Relaxed crystal structures

TlTaO3 (R3m), relaxed in r2SCAN+rVV10:
{"group": "R3m", "cell": {"a": 7.495, "c": 18.431}, "sites": [["Tl", "3a", 0, 0, 0.484], ["Tl", "9b", 0.1816, -0.1816, 0.3445], ["Ta", "3a", 0, 0, 0.0213], ["Ta", "9b", -0.167, 0.167, 0.187], ["O", "9b", 0.1263, -0.1263, 0.2069], ["O", "9b", -0.1231, 0.1231, 0.0843], ["O", "9b", -0.1237, 0.1237, 0.8338], ["O", "9b", 0.1253, -0.1253, 0.9582]]}

HgHfO3 (R-3c), relaxed in r2SCAN+rVV10:
{"group": "R-3c", "cell": {"a": 5.584, "c": 14.354}, "sites": [["Hg", "6a", 0, 0, 0.25], ["Hf", "6b", 0, 0, 0], ["O", "18e", 0.3972, 0, 0.25]]}

TlTaO3 (R3m), relaxed in r2SCAN+rVV10:
{"group": "R3m", "cell": {"a": 5.72, "c": 7.02}, "sites": [["Tl", "3a", 0, 0, 0.03], ["Ta", "3a", 0, 0, 0.5379], ["O", "9b", 0.1675, -0.1675, 0.3489]]}
